Relaxed surfaces of Ag4ZnGa3O8 (R-3m)

Miller indices refer to the conventional cell with roughly a = 6.0 Å, c = 18.4 Å. A slab's termination, or an adsorbate's site, needn't be the most stable one. Unless it was free, the lattice is the bulk crystal's, which may come from another functional.

A (10-11) slab (8 Ag, 6 Ga, 16 O and 2 Zn atoms), relaxed in RPBE with the first 16 atoms held:
32
Lattice="6.1953 0 0 -3.0976 6.4954 0 0 0 23.3212" pbc="T T F"
O 1.484 1.297 5.954
O 4.711 1.297 5.954
Ag -1.546 5.769 6.501
Ag 1.546 5.769 6.501
Ga 0 2.335 6.631
Zn 3.098 2.359 6.555
O -1.497 3.718 7.043
O 1.497 3.718 7.043
O 0 2.01 8.562
O 3.098 2.033 8.624
Ag 0 0 9.138
Ag 3.098 0 9.138
Ga -1.549 3.248 9.138
Ga 1.549 3.248 9.138
O 0 4.463 9.652
O 3.098 4.485 9.713
O 1.597 2.752 11.134
O 4.598 2.752 11.134
Ag 1.546 0.744 11.73
Ag 4.649 0.744 11.73
Zn 0 3.978 11.714
Ga 3.098 3.956 11.736
O -1.6 5.208 12.297
O 1.6 5.208 12.297
O 3.098 3.523 13.808
O 0 3.556 14.143
Ga -1.537 4.891 14.226
Ga 1.537 4.891 14.226
Ag 3.098 1.498 14.333
Ag 0 1.465 14.537
O 0 5.979 14.819
O 3.098 5.855 14.926

A (10-11) slab with O added as an adsorbate (8 Ag, 6 Ga, 17 O and 2 Zn atoms), relaxed in RPBE with the first 16 atoms held:
33
Lattice="6.1953 0 0 -3.0976 6.4954 0 0 0 23.3212" pbc="T T F"
O 3.098 5.848 5.869
O 0 5.975 5.986
Ag 0 1.459 6.272
Ag 3.098 1.494 6.488
Ga -1.539 4.886 6.576
Ga 1.539 4.886 6.576
O 0 3.552 6.679
O 3.098 3.521 7.015
O -1.606 5.228 8.496
O 1.606 5.228 8.496
Ag 1.549 0.739 9.105
Ag 4.646 0.739 9.105
Zn 0 3.986 9.105
Ga 3.098 3.986 9.105
O 1.606 2.744 9.713
O 4.59 2.744 9.713
O 3.095 4.481 11.132
O 0.001 4.439 11.243
Ga 1.555 3.237 11.686
Ga 4.636 3.261 11.659
Ag -3.085 6.483 11.73
Ag 0.002 6.485 11.725
O 3.105 2.051 12.171
O 0.016 2.015 12.266
O 1.519 3.607 13.791
O -1.526 3.782 13.788
Zn 3.143 2.409 14.214
Ga -0.124 2.503 14.182
Ag 1.577 5.689 14.266
Ag -1.404 5.757 14.545
O 4.688 1.225 14.687
O 1.952 1.192 15.45
O 0.763 1.809 15.845

A (10-11) slab with O added as an adsorbate (8 Ag, 6 Ga, 17 O and 2 Zn atoms), relaxed in RPBE with the first 16 atoms held:
33
Lattice="6.1953 0 0 -3.0976 6.4954 0 0 0 23.3212" pbc="T T F"
O 1.484 1.297 5.954
O 4.711 1.297 5.954
Ag -1.546 5.769 6.501
Ag 1.546 5.769 6.501
Ga 0 2.335 6.631
Zn 3.098 2.359 6.555
O -1.497 3.718 7.043
O 1.497 3.718 7.043
O 0 2.01 8.562
O 3.098 2.033 8.624
Ag 0 0 9.138
Ag 3.098 0 9.138
Ga -1.549 3.248 9.138
Ga 1.549 3.248 9.138
O 0 4.463 9.652
O 3.098 4.485 9.713
O 1.585 2.743 11.147
O 4.616 2.744 11.145
Zn -0.009 4.057 11.621
Ag 1.547 0.721 11.741
Ag 4.641 0.709 11.76
Ga 3.1 3.904 11.773
O 1.565 5.142 12.409
O -1.601 5.179 12.377
O 3.143 3.511 13.781
Ag 3.054 1.482 14.263
Ga -1.643 4.922 14.328
Ga 1.566 4.927 14.348
O -0.062 5.948 14.722
O 3.055 5.786 15.133
Ag -0.422 1.334 15.197
O -0.648 3.426 15.356
O 0.805 3.493 15.429

A (10-11) slab with O added as an adsorbate (8 Ag, 6 Ga, 17 O and 2 Zn atoms), relaxed in RPBE with the first 16 atoms held:
33
Lattice="6.1953 0 0 -3.0976 6.4954 0 0 0 23.3212" pbc="T T F"
O 1.484 1.297 5.954
O 4.711 1.297 5.954
Ag -1.546 5.769 6.501
Ag 1.546 5.769 6.501
Ga 0 2.335 6.631
Zn 3.098 2.359 6.555
O -1.497 3.718 7.043
O 1.497 3.718 7.043
O 0 2.01 8.562
O 3.098 2.033 8.624
Ag 0 0 9.138
Ag 3.098 0 9.138
Ga -1.549 3.248 9.138
Ga 1.549 3.248 9.138
O 0 4.463 9.652
O 3.098 4.485 9.713
O 1.583 2.735 11.129
O 4.616 2.75 11.122
Ag 1.545 0.708 11.747
Ag 4.644 0.735 11.72
Zn -0.009 4.023 11.668
Ga 3.094 3.908 11.752
O 1.582 5.203 12.347
O -1.614 5.171 12.41
O 3.1 3.453 13.707
Ag 3.02 1.424 14.251
O 0.472 3.232 14.31
Ga 1.488 4.885 14.265
Ga -1.719 4.832 14.363
O -0.117 5.887 14.785
O 2.947 5.626 15.22
O -0.67 3.337 15.266
Ag -0.54 1.194 15.461

A (10-11) slab (8 Ag, 6 Ga, 16 O and 2 Zn atoms), relaxed in RPBE with the first 16 atoms held:
32
Lattice="6.1953 0 0 -3.0976 6.4954 0 0 0 23.3212" pbc="T T F"
O 3.098 5.848 5.869
O 0 5.975 5.986
Ag 0 1.459 6.272
Ag 3.098 1.494 6.488
Ga -1.539 4.886 6.576
Ga 1.539 4.886 6.576
O 0 3.552 6.679
O 3.098 3.521 7.015
O -1.606 5.228 8.496
O 1.606 5.228 8.496
Ag 1.549 0.739 9.105
Ag 4.646 0.739 9.105
Zn 0 3.986 9.105
Ga 3.098 3.986 9.105
O 1.606 2.744 9.713
O 4.59 2.744 9.713
O 3.098 4.471 11.125
O 0 4.445 11.23
Ga 1.556 3.242 11.7
Ga 4.639 3.242 11.7
Ag 0 6.483 11.707
Ag 3.098 6.473 11.675
O -0.001 2 12.188
O 3.097 2.037 12.16
O -1.497 3.668 13.78
O 1.497 3.668 13.78
Ga -0.001 2.283 14.147
Zn 3.097 2.309 14.251
Ag -1.547 5.717 14.31
Ag 1.547 5.716 14.309
O 1.479 1.245 14.828
O 4.713 1.245 14.827

A (10-11) slab with O2H added as an adsorbate (8 Ag, 6 Ga, 1 H, 18 O and 2 Zn atoms), relaxed in RPBE with the first 16 atoms held:
35
Lattice="6.1953 0 0 -3.0976 6.4954 0 0 0 23.3212" pbc="T T F"
O 3.098 5.848 5.869
O 0 5.975 5.986
Ag 0 1.459 6.272
Ag 3.098 1.494 6.488
Ga -1.539 4.886 6.576
Ga 1.539 4.886 6.576
O 0 3.552 6.679
O 3.098 3.521 7.015
O -1.606 5.228 8.496
O 1.606 5.228 8.496
Ag 1.549 0.739 9.105
Ag 4.646 0.739 9.105
Zn 0 3.986 9.105
Ga 3.098 3.986 9.105
O 1.606 2.744 9.713
O 4.59 2.744 9.713
O 3.089 4.485 11.12
O 0.015 4.455 11.224
Ag 3.103 0.009 11.728
Ga -1.562 3.286 11.66
Ga 1.56 3.257 11.678
Ag 3.097 6.494 11.711
O 3.089 2.066 12.233
O 0.017 2.029 12.257
O -1.512 3.808 13.692
O 1.49 3.709 13.859
Ga -0.062 2.549 14.133
Zn 3.165 2.492 14.268
Ag -1.528 5.797 14.329
Ag 1.571 5.833 14.389
O 4.786 1.433 14.966
O 1.52 1.308 15.079
H -0.59 1.728 16.453
O 1.246 1.234 16.58
O 0.226 2.165 16.879

A (10-11) slab with O2H added as an adsorbate (8 Ag, 6 Ga, 1 H, 18 O and 2 Zn atoms), relaxed in RPBE with the first 16 atoms held:
35
Lattice="6.1953 0 0 -3.0976 6.4954 0 0 0 23.3212" pbc="T T F"
O 3.098 5.848 5.869
O 0 5.975 5.986
Ag 0 1.459 6.272
Ag 3.098 1.494 6.488
Ga -1.539 4.886 6.576
Ga 1.539 4.886 6.576
O 0 3.552 6.679
O 3.098 3.521 7.015
O -1.606 5.228 8.496
O 1.606 5.228 8.496
Ag 1.549 0.739 9.105
Ag 4.646 0.739 9.105
Zn 0 3.986 9.105
Ga 3.098 3.986 9.105
O 1.606 2.744 9.713
O 4.59 2.744 9.713
O 3.099 4.475 11.121
O -0.003 4.438 11.227
Ga 1.558 3.234 11.689
Ga 4.639 3.235 11.703
Ag -0.002 6.465 11.698
Ag 3.093 6.466 11.731
O 3.096 2.011 12.138
O 0.003 2.003 12.217
O 1.55 3.692 13.711
O -1.525 3.663 13.753
Zn 3.096 2.272 14.212
Ga -0.015 2.353 14.2
Ag 1.625 5.696 14.303
Ag -1.604 5.729 14.36
O 4.711 1.213 14.801
O 1.456 1.291 14.852
O 0.277 5.111 16.062
O 0.087 3.72 16.28
H 0.853 3.467 16.836
